Relaxed point defects in Ba2CuO3 (Immm)

Each is one defect in a periodic cell, named by the atoms that it adds and removes. Nearby atoms may have rearranged, and its site needn't be the most stable one. Unless it was free, the lattice is the bulk crystal's, which may come from another functional.

One O vacancy (Ba24Cu12O35), relaxed in r2SCAN+rVV10:
71
Lattice="-5.6699 -6.1324 6.5163 -5.6699 6.1324 -6.5163 17.0098 -10.2205 -6.5161" pbc="T T T"
O 5.67 -1.999 -8.505
Ba 7.601 -8.177 -8.442
Ba 11.34 -8.188 -8.403
O 9.457 -6.13 -8.448
Ba 7.532 -4.086 -8.398
Cu 5.67 -10.192 -6.519
Cu 9.438 -10.226 -6.506
Cu 13.242 -10.226 -6.506
O 9.43 -8.177 -6.516
O 13.25 -8.177 -6.516
Cu 5.67 -6.161 -6.514
Cu 9.438 -6.128 -6.526
O 1.901 -4.084 -6.531
O 5.67 -3.923 -6.515
Cu 1.888 -2.043 -6.522
O 1.866 0 -6.516
Cu -1.888 2.043 -6.51
O 5.67 -10.086 -4.662
O 5.67 -6.264 -4.658
O 9.457 -10.224 -4.584
O 13.222 -10.224 -4.584
Ba 3.739 -8.177 -4.59
Ba 7.601 -8.177 -4.59
Ba 11.34 -8.166 -4.629
O 1.906 -6.127 -4.608
O 9.434 -6.127 -4.608
Ba 0 -4.097 -4.629
Ba 3.798 -4.075 -4.632
Ba 7.542 -4.075 -4.632
O -1.885 -2.051 -4.6
O 1.885 -2.051 -4.6
Ba -3.784 -0.011 -4.61
Ba 0 -0.003 -4.607
O -1.897 2.049 -4.584
Ba -3.807 4.085 -4.634
O -5.67 1.999 -4.528
O 0 -4.131 -1.981
Ba 9.409 -14.309 -1.926
O 11.34 -12.399 -1.854
O 7.552 -12.262 -1.931
Ba 5.67 -10.22 -1.907
Ba 9.477 -10.218 -1.882
O 3.773 -8.182 -1.932
O 7.567 -8.182 -1.932
Ba -1.885 -6.122 -1.906
Ba 1.885 -6.122 -1.906
Ba 5.67 -6.13 -1.909
O -3.785 -4.082 -1.916
O 3.785 -4.082 -1.916
Ba -1.872 -2.058 -1.884
Ba 1.872 -2.058 -1.884
Ba -5.67 -2.036 -1.887
O -7.576 -0.006 -1.908
O -3.764 -0.006 -1.908
O 0 0.13 -1.858
Cu 7.572 -12.26 -0.01
O 3.769 -10.217 -0.015
Cu 3.782 -8.176 -0.006
Cu 0 -8.123 -0.004
O 0 -6.133 0
O 3.804 -6.133 0
Cu -3.782 -4.09 0.006
Cu 0 -4.143 0.004
O 0 -2.21 -0.001
O -7.572 -2.049 0.015
O -3.768 -2.049 0.015
Ba -1.885 -6.143 1.907
O -3.773 -4.084 1.932
Ba -5.67 -2.046 1.908
Ba -1.863 -2.047 1.882
O 0 -8.135 1.982
